Relaxed point defects in Ni3Si4 (R-3m)

Each is one defect in a periodic cell, named by the atoms that it adds and removes. Nearby atoms may have rearranged, and its site needn't be the most stable one. Unless it was free, the lattice is the bulk crystal's, which may come from another functional.

One interstitial H atom (HNi21Si28), relaxed in r2SCAN with the lattice free:
50
Lattice="-1.8251 -9.4094 -0.0139 7.2391 -6.2612 0.0057 1.8189 -5.2144 7.8925" pbc="T T T"
Si 5.438 -13.589 1.129
Si 3.649 -10.429 1.142
Si 3.636 -4.159 1.137
Si 1.829 -7.297 1.165
Si 5.436 -7.301 1.182
Si 0.028 -4.182 1.169
Si 0.069 -10.404 1.357
Ni 5.429 -15.649 2.339
Ni 3.634 -12.525 2.322
Ni 1.87 -9.372 2.35
Ni 5.464 -9.389 2.327
Ni 0.009 -6.27 2.329
Ni 3.636 -6.242 2.338
Ni 1.85 -3.13 2.347
Si 3.617 -14.608 3.213
Si 1.838 -11.484 3.215
Si 5.439 -11.477 3.212
Si 0.011 -8.353 3.205
Si 3.669 -8.332 3.215
Si 7.271 -8.343 3.218
Si 1.817 -5.216 3.211
Si 5.41 -15.671 4.637
Si 0.023 -12.527 4.636
Si 3.64 -12.527 4.641
Si 7.241 -12.52 4.638
Si 1.829 -9.389 4.642
Si 5.463 -9.395 4.64
Si 3.633 -6.251 4.649
Ni 5.443 -17.761 5.514
Ni 3.615 -14.615 5.526
Ni 7.209 -14.631 5.503
Ni 1.831 -11.472 5.518
Ni 5.446 -11.478 5.531
Ni 3.651 -8.355 5.514
Ni 1.815 -5.203 5.514
Si 1.771 -7.339 6.49
Si 3.644 -16.703 6.671
Si 7.25 -16.707 6.688
Si 1.812 -13.56 6.678
Si 5.43 -13.574 6.711
Si 3.641 -10.415 6.723
Si 7.268 -10.435 6.729
Ni 5.447 -17.741 7.865
Ni 3.618 -14.615 7.883
Ni 7.28 -14.603 7.862
Ni 1.83 -11.478 7.87
Ni 5.451 -11.476 7.88
Ni 3.624 -8.278 7.877
H 2.742 -6.774 7.877
Ni 1.86 -5.27 7.876

One interstitial He atom (HeNi39Si52), relaxed in r2SCAN with the lattice free:
92
Lattice="-5.4324 -5.2274 7.8934 -7.2433 2.0909 -7.8934 1.8108 -7.3183 -7.8934" pbc="T T T"
Ni -5.409 -5.238 -13.444
He -7.234 -6.289 -11.858
Si -5.375 -5.218 -11.122
Ni -5.411 -7.344 -10.272
Ni -7.231 -4.183 -10.272
Ni -3.583 -4.181 -10.259
Si -7.234 -6.289 -9.094
Si -3.611 -6.288 -9.106
Si 0.011 -6.29 -9.089
Si -5.417 -3.158 -9.097
Si -7.235 -0.017 -9.089
Ni -9.046 -7.336 -7.914
Ni -5.421 -7.335 -7.914
Ni -1.803 -7.334 -7.908
Ni -7.234 -4.196 -7.914
Ni -3.611 -4.207 -7.91
Ni -5.43 -1.068 -7.912
Si -7.235 -8.38 -6.733
Si -3.613 -8.381 -6.717
Si -9.043 -5.243 -6.733
Si -5.423 -5.245 -6.733
Si -1.794 -5.241 -6.725
Si -7.233 -2.108 -6.717
Si -3.604 -2.115 -6.749
Ni -7.234 -10.472 -5.558
Ni -9.042 -7.329 -5.559
Ni -5.429 -7.335 -5.559
Ni -1.813 -7.325 -5.55
Ni -7.23 -4.203 -5.559
Ni -3.611 -4.198 -5.558
Ni 0.009 -4.165 -5.563
Ni -9.047 -1.077 -5.55
Ni -5.394 -1.078 -5.563
Si -1.849 -9.451 -4.7
Si -9.031 -9.416 -4.681
Si -5.429 -9.423 -4.68
Si -10.849 -6.285 -4.68
Si -7.234 -6.289 -4.679
Si -3.627 -6.283 -4.681
Si 0.011 -6.235 -4.7
Si -9.042 -3.169 -4.681
Si -5.422 -3.16 -4.68
Si -1.807 -3.147 -4.68
Si -7.188 -0.045 -4.7
Si -3.604 -0.014 -4.68
Si -7.227 -10.474 -3.249
Si -3.625 -10.481 -3.248
Si -9.043 -7.327 -3.249
Si -5.43 -7.337 -3.249
Si -1.847 -7.306 -3.229
Si -10.861 -4.202 -3.249
Si -7.228 -4.204 -3.249
Si -3.612 -4.191 -3.249
Si 0.008 -4.182 -3.248
Si -9.046 -1.116 -3.229
Si -5.408 -1.068 -3.248
Si -1.801 -1.062 -3.249
Ni -5.423 -9.425 -2.371
Ni -1.815 -9.431 -2.379
Ni -10.854 -6.29 -2.371
Ni -7.234 -6.289 -2.37
Ni -3.641 -6.272 -2.366
Ni -9.044 -3.186 -2.366
Ni -5.424 -3.153 -2.371
Ni -1.804 -3.148 -2.37
Ni -3.606 -0.016 -2.37
Si -7.223 -8.377 -1.18
Si -3.611 -8.372 -1.204
Si -9.047 -5.254 -1.18
Si -5.431 -5.236 -1.18
Si -1.802 -5.243 -1.212
Si -10.855 -2.108 -1.212
Si -7.241 -2.11 -1.204
Si -3.612 -2.106 -1.196
Ni -5.414 -9.429 -0.019
Ni -7.234 -6.289 -0.018
Ni -3.605 -6.283 -0.016
Ni -12.665 -3.151 -0.015
Ni -1.8 -3.155 -0.015
Ni -9.053 -3.149 -0.016
Ni -5.424 -3.143 -0.019
Si -5.42 -7.324 1.144
Si -7.244 -4.201 1.144
Si -3.612 -10.47 1.177
Si -10.857 -4.206 1.168
Si -3.618 -4.193 1.168
Si -1.801 -1.062 1.165
Ni -7.234 -6.289 2.335
Ni -3.613 -6.288 2.336
Ni -5.452 -3.17 2.33
Si -5.425 -5.252 3.214
Ni -5.425 -5.249 5.523

One interstitial Li atom (LiNi39Si52), relaxed in r2SCAN with the lattice free:
92
Lattice="-5.4482 -5.2411 7.901 -7.2684 2.097 -7.9035 1.8139 -7.3315 -7.8986" pbc="T T T"
Ni -5.507 -5.192 -13.413
Si -5.481 -5.207 -11.107
Ni -5.474 -7.31 -10.255
Ni -7.337 -4.195 -10.257
Ni -3.63 -4.194 -10.265
Si -5.549 -3.301 -9.155
Si -9.102 -9.406 -9.089
Si -3.635 -6.323 -9.105
Si -7.293 -6.267 -9.044
Si 0.009 -6.297 -9.024
Ni -9.099 -7.34 -7.902
Ni -5.471 -7.313 -7.896
Ni -1.819 -7.346 -7.898
Ni -3.648 -4.327 -7.885
Ni -7.299 -4.135 -7.874
Li -5.627 -0.946 -7.883
Ni -7.234 2.027 -7.893
Si -7.275 -8.376 -6.728
Si -3.65 -8.366 -6.742
Si -0.014 -8.359 -6.699
Si -9.102 -5.243 -6.719
Si -5.49 -5.239 -6.707
Si -1.825 -5.236 -6.7
Si -3.617 -2.104 -6.556
Si -7.366 -2.141 -6.498
Si -5.45 1.158 -6.501
Ni -9.102 -7.345 -5.564
Ni -7.231 -10.443 -5.509
Ni -5.459 -7.346 -5.541
Ni -1.852 -7.316 -5.545
Ni -7.295 -4.238 -5.501
Ni -3.67 -4.206 -5.527
Ni -0.016 -4.177 -5.519
Ni -9.144 -1.013 -5.528
Ni -5.48 -1.024 -5.546
Si -9.089 -9.443 -4.67
Si -1.842 -9.393 -4.65
Si -10.919 -6.266 -4.678
Si -7.273 -6.317 -4.661
Si -3.665 -6.29 -4.651
Si -0.051 -6.268 -4.655
Si -9.088 -3.116 -4.668
Si -5.482 -3.124 -4.683
Si -1.855 -3.145 -4.681
Si -7.294 0.019 -4.672
Si -3.648 0.004 -4.683
Si -5.429 -9.425 -4.648
Si -9.12 -7.326 -3.314
Si -7.253 -10.468 -3.211
Si -3.62 -10.445 -3.244
Si -5.462 -7.349 -3.226
Si -1.861 -7.32 -3.237
Si -10.909 -4.17 -3.212
Si -7.29 -4.211 -3.205
Si -3.689 -4.199 -3.231
Si -0.021 -4.175 -3.206
Si -9.11 -1.004 -3.225
Si -5.463 -1.026 -3.219
Si -1.815 -1.041 -3.224
Ni -10.93 -6.262 -2.351
Ni -7.269 -6.32 -2.352
Ni -1.889 -3.157 -2.379
Ni -9.087 -3.086 -2.367
Ni -5.486 -3.127 -2.362
Ni -3.625 0.004 -2.359
Ni -5.428 -9.438 -2.337
Ni -1.834 -9.393 -2.34
Ni -3.665 -6.289 -2.344
Si -0.116 -2.032 -1.419
Si -8.991 -5.085 -1.261
Si -5.443 -5.215 -1.197
Si -1.86 -5.218 -1.177
Si -7.286 -2.068 -1.155
Si -3.645 -2.101 -1.173
Si -7.179 -8.458 -1.133
Si -3.638 -8.372 -1.142
Ni -9.144 -7.308 -0.979
Ni -5.447 -9.43 0.03
Ni -3.635 -6.275 0.012
Ni -7.158 -6.225 0.026
Ni -9.129 -3.153 0.019
Ni -5.461 -3.129 -0.005
Ni -1.752 -3.112 0.002
Si -3.627 -4.167 1.131
Si -3.651 -10.49 1.161
Si -5.432 -7.323 1.21
Si -7.265 -4.172 1.196
Ni -5.439 -3.122 2.345
Ni -7.254 -6.279 2.385
Ni -3.63 -6.258 2.37
Si -5.447 -5.211 3.232
Ni -5.462 -5.175 5.533

One interstitial P atom (Ni39PSi52), relaxed in r2SCAN with the lattice free:
92
Lattice="-5.4937 -5.2706 7.8824 -7.2644 2.095 -7.8507 1.8248 -7.3356 -7.8591" pbc="T T T"
Ni -5.482 -5.266 -13.347
Si -5.477 -5.245 -11.037
Ni -3.649 -4.145 -10.256
Ni -7.308 -4.198 -10.226
Ni -5.484 -7.345 -10.09
Si -3.52 -6.212 -9.275
Si -5.49 -3.133 -9.063
Si -7.475 -6.198 -8.998
Ni -9.209 -7.378 -7.865
P -5.694 -7.442 -7.879
Ni -1.72 -7.357 -7.901
Ni -7.376 -4.122 -7.877
Ni -3.612 -4.071 -7.9
Ni -5.493 -1.04 -7.853
Ni -3.873 -6.411 -6.992
Si -5.535 -4.847 -6.753
Si -3.354 -8.631 -6.74
Si -9.15 -5.26 -6.689
Si -1.774 -5.197 -6.743
Si -3.659 -2.053 -6.676
Si -5.496 1.028 -6.655
Si -7.515 -8.518 -6.634
Si -7.316 -2.063 -6.645
Ni -5.59 -7.409 -5.611
Ni -7.329 -10.536 -5.504
Ni -9.179 -7.346 -5.515
Ni -1.86 -7.31 -5.539
Ni -7.337 -4.206 -5.511
Ni -3.658 -4.214 -5.531
Ni -0.026 -4.186 -5.538
Ni -5.499 -1.052 -5.483
Ni -9.133 -1.046 -5.495
Si -5.502 -9.476 -4.674
Si -1.861 -9.432 -4.653
Si -7.348 -6.311 -4.673
Si -0.036 -6.287 -4.67
Si -5.496 -3.157 -4.653
Si -1.85 -3.157 -4.67
Si -3.647 -0.027 -4.678
Si -9.16 -9.461 -4.648
Si -10.986 -6.305 -4.635
Si -3.732 -6.325 -4.622
Si -9.149 -3.155 -4.648
Si -7.317 -0.017 -4.607
Si -5.535 -7.371 -3.255
Si -1.814 -1.065 -3.25
Si -7.32 -10.506 -3.217
Si -3.674 -10.515 -3.208
Si -9.164 -7.331 -3.224
Si -1.871 -7.333 -3.243
Si -10.951 -4.217 -3.205
Si -7.318 -4.213 -3.223
Si -3.669 -4.209 -3.228
Si -0.035 -4.19 -3.231
Si -9.123 -1.06 -3.193
Si -5.481 -1.046 -3.175
Ni -5.5 -9.455 -2.379
Ni -1.861 -9.439 -2.363
Ni -7.331 -6.31 -2.373
Ni -3.712 -6.32 -2.37
Ni -5.484 -3.16 -2.365
Ni -1.857 -3.153 -2.364
Ni -3.617 -0.018 -2.398
Ni -10.986 -6.31 -2.329
Ni -9.135 -3.162 -2.348
Si -5.476 -11.548 -1.203
Si -7.301 -8.394 -1.213
Si -3.713 -8.405 -1.207
Si -9.163 -5.295 -1.192
Si -5.512 -5.292 -1.213
Si -1.907 -5.24 -1.243
Si -7.321 -2.296 -1.153
Si -10.97 -2.123 -1.205
Si -3.666 -2.112 -1.195
Si -0.049 -2.097 -1.185
Ni -5.507 -9.456 -0.021
Ni -7.326 -6.306 -0.018
Ni -3.688 -6.319 -0.018
Ni -9.201 -3.221 0.001
Ni -5.485 -3.243 -0.016
Ni -1.853 -3.167 -0.008
Ni -0.006 0 -0.006
Si -3.725 -10.529 1.205
Si -5.503 -7.36 1.16
Si -7.335 -4.234 1.191
Si -3.652 -4.241 1.183
Si -1.817 -1.066 1.165
Ni -7.319 -6.337 2.333
Ni -3.696 -6.313 2.339
Ni -5.501 -3.187 2.354
Si -5.513 -5.281 3.21
Ni -5.509 -5.281 5.517

One interstitial N atom (NNi39Si52), relaxed in r2SCAN with the lattice free:
92
Lattice="-5.4749 -5.2806 7.9045 -7.2588 2.0882 -7.8925 1.7885 -7.2938 -7.8652" pbc="T T T"
Ni -5.472 -5.264 -13.399
Si -5.44 -5.221 -11.119
Ni -3.618 -4.172 -10.27
Ni -7.229 -4.145 -10.253
Ni -5.508 -7.314 -10.197
Si -5.367 -3.069 -9.212
Si -3.624 -6.259 -9.105
Si -0.037 -6.278 -9.077
Si -7.281 0.039 -9.013
Si -6.895 -6.01 -8.881
N -8.509 -6.44 -8.339
Ni -10.836 -10.364 -7.872
Ni -1.853 -7.314 -7.864
Ni -3.652 -4.171 -7.9
Ni -7.094 -3.876 -7.897
Ni -5.502 -1.112 -7.879
Ni -9.186 -8.066 -7.788
Ni -5.33 -7.347 -7.838
Si -9.002 -5.136 -7.171
Si -5.459 -5.237 -6.696
Si -1.854 -5.217 -6.691
Si -3.634 -2.082 -6.705
Si -5.442 0.987 -6.708
Si -7.213 -8.471 -6.557
Si -3.599 -8.393 -6.607
Si -7.316 -2.029 -6.541
Ni -7.355 -4.285 -5.585
Ni -7.292 -10.555 -5.508
Ni -9.114 -7.309 -5.522
Ni -5.467 -7.345 -5.498
Ni -1.811 -7.307 -5.5
Ni -3.676 -4.172 -5.536
Ni -0.065 -4.148 -5.517
Ni -5.469 -1.071 -5.506
Ni -9.151 -1.016 -5.494
Si -9.109 -9.445 -4.681
Si -10.955 -6.328 -4.655
Si -3.658 -6.267 -4.665
Si -0.004 -6.248 -4.65
Si -5.519 -3.179 -4.673
Si -9.081 -3.124 -4.664
Si -1.869 -3.122 -4.66
Si -3.646 -0.056 -4.661
Si -5.501 -9.457 -4.647
Si -7.293 -6.329 -4.639
Si -7.29 -0.039 -4.636
Si -1.89 -9.366 -4.535
Si -10.882 -4.222 -3.272
Si -7.277 -4.237 -3.259
Si -1.822 -1.049 -3.269
Si -7.325 -10.555 -3.224
Si -3.693 -10.475 -3.15
Si -9.121 -7.339 -3.214
Si -5.485 -7.339 -3.205
Si -1.827 -7.252 -3.202
Si -3.657 -4.156 -3.23
Si -0.029 -4.132 -3.214
Si -5.466 -1.067 -3.202
Si -9.134 -1.029 -3.169
Ni -5.578 -9.461 -2.352
Ni -3.674 -6.237 -2.375
Ni -9.048 -3.188 -2.382
Ni -5.492 -3.164 -2.35
Ni -10.932 -6.264 -2.346
Ni -7.314 -6.304 -2.336
Ni -1.85 -3.109 -2.337
Ni -3.628 -0.053 -2.349
Ni -1.975 -9.304 -2.157
Si -10.918 -2.303 -1.476
Si -3.919 -8.298 -1.275
Si -5.515 -5.234 -1.17
Si -1.836 -5.219 -1.182
Si -3.672 -2.13 -1.154
Si -7.323 -8.395 -1.126
Si -9.143 -5.263 -1.111
Si -7.299 -2.122 -1.138
Ni -5.502 -9.468 0.025
Ni -7.305 -6.306 0.006
Ni -3.707 -6.286 -0.028
Ni -5.479 -3.154 0.023
Ni -9.179 -3.137 -0.008
Ni -1.818 -3.137 0.025
Si -7.286 -4.212 1.147
Si -1.767 -1.016 1.094
Si -5.465 -7.351 1.179
Si -3.643 -4.209 1.157
Si -3.765 -10.511 1.397
Ni -7.286 -6.318 2.341
Ni -3.577 -6.348 2.317
Ni -5.43 -3.182 2.4
Si -5.447 -5.304 3.179
Ni -5.494 -5.324 5.487

One interstitial F atom (FNi39Si52), relaxed in r2SCAN with the lattice free:
92
Lattice="-5.4574 -5.2448 7.8751 -7.2913 2.0799 -7.8972 1.8 -7.3549 -7.8963" pbc="T T T"
Ni -5.344 -5.258 -13.476
Si -5.464 -5.309 -11.173
Ni -5.502 -7.409 -10.283
Ni -7.257 -4.244 -10.281
Ni -3.659 -4.233 -10.319
Si -3.717 -6.3 -9.203
Si -0.237 -6.272 -9.159
Si -7.262 -6.322 -9.111
Si -5.454 -3.174 -9.068
Ni -5.431 -7.368 -7.923
Ni -9.004 -7.31 -7.903
Ni -2.005 -7.33 -7.936
Ni -7.28 -4.209 -7.924
Ni -3.645 -4.229 -7.94
Ni -5.5 -1.031 -7.911
Si -7.245 -8.419 -6.751
Si -5.47 -5.255 -6.754
Si -3.644 -2.12 -6.771
Si -3.694 -8.432 -6.666
Si -1.833 -5.263 -6.702
Si -9.092 -5.249 -6.724
Si -7.293 -2.111 -6.733
Si -10.853 -8.312 -6.565
Ni -1.808 -7.368 -5.55
Ni -5.463 -7.335 -5.563
Ni -7.281 -4.21 -5.569
Ni -3.656 -4.211 -5.576
Ni -9.123 -1.089 -5.554
Ni -5.459 -1.104 -5.555
Ni -7.179 -10.493 -5.537
Ni -9.022 -7.325 -5.547
Ni 0.004 -4.208 -5.526
Si -9.051 -9.451 -4.76
Si -5.424 -9.419 -4.672
Si -10.896 -6.354 -4.703
Si -7.244 -6.284 -4.662
Si -3.63 -6.308 -4.701
Si 0.033 -6.328 -4.689
Si -9.111 -3.193 -4.691
Si -5.466 -3.184 -4.684
Si -1.831 -3.176 -4.688
Si -7.295 -0.048 -4.676
Si -3.642 -0.021 -4.705
Si -1.838 -9.467 -4.65
Si -3.654 -10.553 -3.304
Si -9.043 -7.372 -3.263
Si -5.449 -7.342 -3.255
Si -7.272 -4.214 -3.255
Si -3.656 -4.221 -3.263
Si -5.479 -1.091 -3.258
Si -7.255 -10.516 -3.246
Si -1.804 -7.359 -3.243
Si -10.937 -4.246 -3.215
Si 0.008 -4.215 -3.23
Si -9.125 -1.099 -3.233
Si -1.823 -1.077 -3.218
Ni -1.841 -9.457 -2.368
Ni -5.452 -9.425 -2.375
Ni -10.866 -6.38 -2.409
Ni -7.252 -6.301 -2.366
Ni -3.635 -6.316 -2.389
Ni -9.091 -3.205 -2.385
Ni -5.466 -3.181 -2.372
Ni -1.849 -3.187 -2.392
Ni -3.671 -0.041 -2.405
Si 0.033 -2.241 -1.386
Si -1.802 -5.319 -1.289
Si -7.319 -8.398 -1.25
Si -9.092 -5.302 -1.207
Si -5.448 -5.259 -1.186
Si -10.79 -2.184 -1.207
Si -7.268 -2.135 -1.196
Si -3.642 -2.126 -1.227
Si -3.642 -8.299 -1.145
Ni -3.663 -10.586 -0.97
Ni -5.583 -9.378 -0.005
Ni -7.275 -6.319 -0.021
Ni -3.62 -6.287 -0.007
Ni -1.883 -3.337 -0.039
Ni -9.08 -3.191 -0.011
Ni -5.438 -3.164 -0.019
F -0.866 -0.578 0.696
Si -2.315 -1.356 1.005
Si -7.244 -4.234 1.139
Si -5.458 -7.341 1.174
Si -3.668 -4.266 1.226
Si -10.726 -4.25 1.298
Ni -7.277 -6.32 2.337
Ni -5.445 -3.173 2.33
Ni -3.646 -6.334 2.365
Si -5.461 -5.283 3.232
Ni -5.47 -5.307 5.569

One interstitial C atom (CNi39Si52), relaxed in r2SCAN with the lattice free:
92
Lattice="-5.4208 -5.2111 7.9618 -7.2274 2.0855 -7.9609 1.807 -7.2908 -7.9589" pbc="T T T"
Ni -5.466 -5.272 -13.563
Si -5.425 -5.211 -11.257
Ni -7.202 -4.12 -10.354
Ni -3.632 -4.139 -10.331
Ni -5.335 -7.205 -10.248
Si -7.243 -6.204 -9.148
Si -3.622 -6.168 -9.061
Si -0.008 -6.228 -9.11
Si -5.391 -3.074 -9.136
Si -7.202 0.046 -9.086
Ni -10.776 -10.316 -7.969
Ni -1.836 -7.184 -7.962
Ni -7.1 -4.209 -7.978
Ni -5.296 -0.992 -7.976
Ni -9.051 -7.367 -7.909
Ni -5.449 -7.242 -7.902
Ni -3.55 -4.101 -7.942
Ni -9.032 -3.116 -6.954
Si -7.099 -1.99 -7.011
Si -3.62 -8.274 -6.783
Si -9.051 -5.337 -6.845
Si -7.22 -8.313 -6.679
Si -5.396 -5.171 -6.71
Si -1.799 -5.201 -6.664
Si -3.628 -2.049 -6.668
Ni -1.733 -7.358 -5.593
Ni -5.409 -7.265 -5.553
Ni -3.603 -4.157 -5.557
Ni -7.239 -4.059 -5.577
Ni 0.016 -4.122 -5.559
Ni -5.549 -1.017 -5.592
Ni -7.225 -10.396 -5.549
Ni -9.042 -7.249 -5.54
Si -9.067 -9.367 -4.703
Si -5.377 -9.375 -4.701
Si -1.632 -9.442 -4.689
Si -3.563 -6.266 -4.702
Si -10.834 -6.15 -4.693
Si -7.218 -6.178 -4.699
Si 0.017 -6.213 -4.698
Si -5.404 -3.101 -4.691
Si -1.803 -3.081 -4.684
Si -7.405 -0.062 -4.692
Si -3.687 0.011 -4.7
Si -9.029 -2.86 -4.643
C -9.035 -0.981 -4.562
Si -7.227 -10.387 -3.25
Si -3.568 -10.386 -3.279
Si -5.416 -7.274 -3.258
Si -1.756 -7.293 -3.289
Si -10.828 -4.074 -3.276
Si -7.242 -4.097 -3.273
Si 0.017 -4.11 -3.25
Si -5.477 -1.016 -3.283
Si -1.847 -0.992 -3.268
Si -9.034 -7.253 -3.24
Si -3.6 -4.17 -3.248
Si -9.037 -0.967 -2.72
Ni -5.395 -9.372 -2.365
Ni -3.579 -6.269 -2.381
Ni -10.836 -6.168 -2.377
Ni -7.212 -6.199 -2.377
Ni -5.396 -3.101 -2.385
Ni -1.809 -3.074 -2.386
Ni -3.663 0.021 -2.366
Ni -1.893 -9.282 -2.291
Ni -9.032 -3.147 -2.299
Si -7.219 -8.296 -1.271
Si -1.798 -5.172 -1.308
Si -8.985 -5.177 -1.182
Si -5.429 -5.176 -1.186
Si -10.846 -2.08 -1.25
Si -7.211 -2.036 -1.235
Si -3.66 -8.337 -1.084
Si -3.625 -2.034 -1.125
Ni -5.488 -9.336 0.022
Ni -7.242 -6.253 0.012
Ni -3.753 -6.288 -0.01
Ni -5.526 -3.06 -0.019
Ni -1.799 -2.998 -0.007
Ni -8.99 -3.079 0.053
Si -3.737 -4.068 0.952
Si -1.789 -0.941 0.986
Si -10.809 -4.123 1.176
Si -3.641 -10.407 1.265
Si -5.437 -7.252 1.279
Si -7.219 -4.131 1.252
Ni -7.256 -6.199 2.392
Ni -3.603 -6.123 2.387
Ni -5.304 -3.094 2.365
Si -5.443 -5.176 3.27
Ni -5.453 -5.186 5.582

One interstitial B atom (BNi39Si52), relaxed in r2SCAN with the lattice free:
92
Lattice="-5.4558 -5.2476 7.8621 -7.2469 2.1081 -7.8382 1.8313 -7.3301 -7.8432" pbc="T T T"
Ni -5.455 -5.215 -13.3
Si -5.44 -5.218 -10.982
Ni -5.446 -7.328 -10.187
Ni -3.573 -4.189 -10.228
Ni -7.257 -4.19 -9.94
Si -5.322 -3.077 -9.22
Si -3.612 -6.293 -9.037
Si -0.001 -6.292 -9.02
Si -7.249 -6.329 -8.896
Ni -3.498 -4.232 -7.879
Ni -5.419 -0.905 -7.872
Ni -9.099 -7.378 -7.839
Ni -5.42 -7.396 -7.845
Ni -1.809 -7.355 -7.839
Ni 1.817 -7.329 -7.835
B -7.42 -4.247 -7.845
Ni -5.582 -3.221 -6.976
Si -5.31 -5.431 -6.708
Si -9.147 -5.282 -6.744
Si -1.79 -5.258 -6.663
Si -3.559 -2.045 -6.733
Si -7.363 -1.884 -6.735
Si -7.261 -8.404 -6.648
Si -3.598 -8.409 -6.641
Si -0.002 -8.359 -6.644
Ni -7.327 -4.236 -5.714
Ni -7.245 -10.5 -5.507
Ni -5.425 -7.368 -5.483
Ni -9.073 -7.336 -5.499
Ni -1.798 -7.322 -5.473
Ni -3.65 -4.176 -5.526
Ni -0.007 -4.235 -5.465
Ni -5.458 -1.061 -5.516
Ni -9.096 -1.039 -5.495
Si -7.245 -6.292 -4.685
Si -9.079 -3.15 -4.686
Si -3.636 -0.017 -4.656
Si -5.433 -9.457 -4.628
Si -9.057 -9.441 -4.642
Si -1.82 -9.424 -4.627
Si -10.894 -6.29 -4.639
Si -3.62 -6.279 -4.636
Si -5.491 -3.162 -4.613
Si -1.822 -3.161 -4.645
Si -7.271 0.008 -4.637
Si -0.005 -6.299 -4.538
Si -7.294 -4.21 -3.297
Si -7.233 -10.503 -3.211
Si -3.614 -10.493 -3.195
Si -9.06 -7.326 -3.211
Si -5.427 -7.349 -3.193
Si -1.802 -7.337 -3.164
Si -10.898 -4.173 -3.223
Si -3.654 -4.188 -3.223
Si -9.083 -1.058 -3.207
Si -5.464 -1.05 -3.212
Si -1.824 -1.064 -3.21
Si -0.001 -4.213 -3.148
Ni -10.878 -6.254 -2.36
Ni -7.243 -6.272 -2.379
Ni -9.068 -3.157 -2.373
Ni -5.494 -3.164 -2.361
Ni -1.833 -3.171 -2.353
Ni -3.64 -0.014 -2.351
Ni -5.428 -9.447 -2.327
Ni -1.797 -9.434 -2.333
Ni -3.613 -6.275 -2.34
Si -7.225 -8.378 -1.2
Si -3.628 -8.39 -1.181
Si -9.05 -5.234 -1.194
Si -5.452 -5.239 -1.189
Si -10.894 -2.12 -1.195
Si -7.274 -2.113 -1.194
Si -3.671 -2.105 -1.235
Si -0.02 -2.093 -1.202
Si -1.86 -5.218 -1.045
Ni -5.434 -9.447 0.027
Ni -7.251 -6.297 -0.019
Ni -3.69 -6.312 -0.006
Ni -5.452 -3.152 -0.009
Ni -9.083 -3.147 -0.013
Ni -1.884 -3.092 -0.015
Si -3.648 -10.497 1.214
Si -5.466 -7.375 1.215
Si -10.915 -4.161 1.227
Si -7.264 -4.205 1.168
Si -3.66 -4.209 1.165
Ni -7.273 -6.309 2.347
Ni -3.654 -6.302 2.33
Ni -5.454 -3.164 2.344
Si -5.468 -5.254 3.208
Ni -5.471 -5.256 5.513

One interstitial O atom (Ni39OSi52), relaxed in r2SCAN with the lattice free:
92
Lattice="-5.4223 -5.251 7.927 -7.2328 2.1101 -7.9228 1.8097 -7.3255 -7.9083" pbc="T T T"
Ni -5.468 -5.25 -13.499
Si -5.427 -5.209 -11.178
Ni -5.372 -7.271 -10.252
Ni -7.221 -4.146 -10.296
Ni -3.626 -4.148 -10.29
Si -0.008 -6.266 -9.056
Si -7.243 -6.245 -9.111
Si -3.636 -6.208 -9.082
Si -5.405 -3.105 -9.068
Si -7.208 0.041 -9.049
Ni -10.773 -10.375 -7.928
Ni -9.052 -7.388 -7.906
Ni -5.442 -7.307 -7.902
Ni -1.86 -7.223 -7.937
Ni -7.145 -4.218 -7.93
Ni -3.576 -4.156 -7.914
Ni -5.301 -0.987 -7.934
Si -7.114 -1.982 -6.95
Si -3.614 -8.349 -6.756
Si -9.045 -5.356 -6.814
Ni -9.033 -3.085 -6.794
Si -7.219 -8.378 -6.689
Si -5.382 -5.239 -6.721
Si -1.801 -5.222 -6.673
Si -3.643 -2.078 -6.648
Ni -7.22 -10.463 -5.551
Ni -1.744 -7.364 -5.573
Ni -5.582 -1.027 -5.551
Ni -9.031 -7.31 -5.537
Ni -5.394 -7.343 -5.549
Ni -7.191 -4.207 -5.545
Ni -3.605 -4.178 -5.546
Ni -0.004 -4.156 -5.547
Si -5.368 -9.453 -4.69
Si -9.056 -9.422 -4.691
Si -1.679 -9.396 -4.671
Si -10.845 -6.265 -4.669
Si -7.198 -6.293 -4.671
Si -3.577 -6.286 -4.692
Si 0.008 -6.246 -4.675
Si -5.409 -3.126 -4.675
Si -1.808 -3.103 -4.669
Si -7.36 0.043 -4.688
Si -3.697 0.01 -4.704
Si -9.032 -3.347 -4.581
O -9.039 -0.62 -4.584
Si -1.779 -7.324 -3.25
Si -5.462 -1.043 -3.251
Si -1.854 -1.02 -3.261
Si -7.235 -10.463 -3.246
Si -3.584 -10.478 -3.232
Si -5.389 -7.358 -3.247
Si -9.028 -7.308 -3.23
Si -10.905 -4.193 -3.212
Si -7.175 -4.213 -3.209
Si -3.599 -4.192 -3.243
Si -0.009 -4.158 -3.235
Si -9.039 -1.001 -2.848
Ni -5.417 -9.45 -2.358
Ni -10.853 -6.276 -2.356
Ni -7.186 -6.301 -2.357
Ni -3.593 -6.284 -2.373
Ni -9.037 -3.145 -2.391
Ni -5.39 -3.125 -2.368
Ni -1.813 -3.105 -2.366
Ni -3.651 0.018 -2.376
Ni -1.853 -9.383 -2.334
Si -8.998 -5.221 -1.257
Si -1.805 -5.205 -1.255
Si -10.851 -2.096 -1.253
Si -7.219 -8.367 -1.203
Si -3.642 -8.377 -1.157
Si -5.427 -5.227 -1.158
Si -7.203 -2.06 -1.246
Si -3.628 -2.049 -1.129
Ni -5.449 -9.41 0.01
Ni -7.274 -6.275 0.009
Ni -3.701 -6.325 -0.008
Ni -8.984 -3.123 -0.015
Ni -5.525 -3.113 -0.012
Ni -1.804 -3.018 0.016
Si -1.803 -0.911 0.939
Si -3.722 -4.096 0.985
Si -3.636 -10.47 1.248
Si -5.471 -7.32 1.206
Si -10.816 -4.155 1.171
Si -7.212 -4.179 1.256
Ni -7.272 -6.261 2.373
Ni -3.653 -6.291 2.378
Ni -5.271 -3.135 2.371
Si -5.451 -5.235 3.243
Ni -5.467 -5.241 5.554
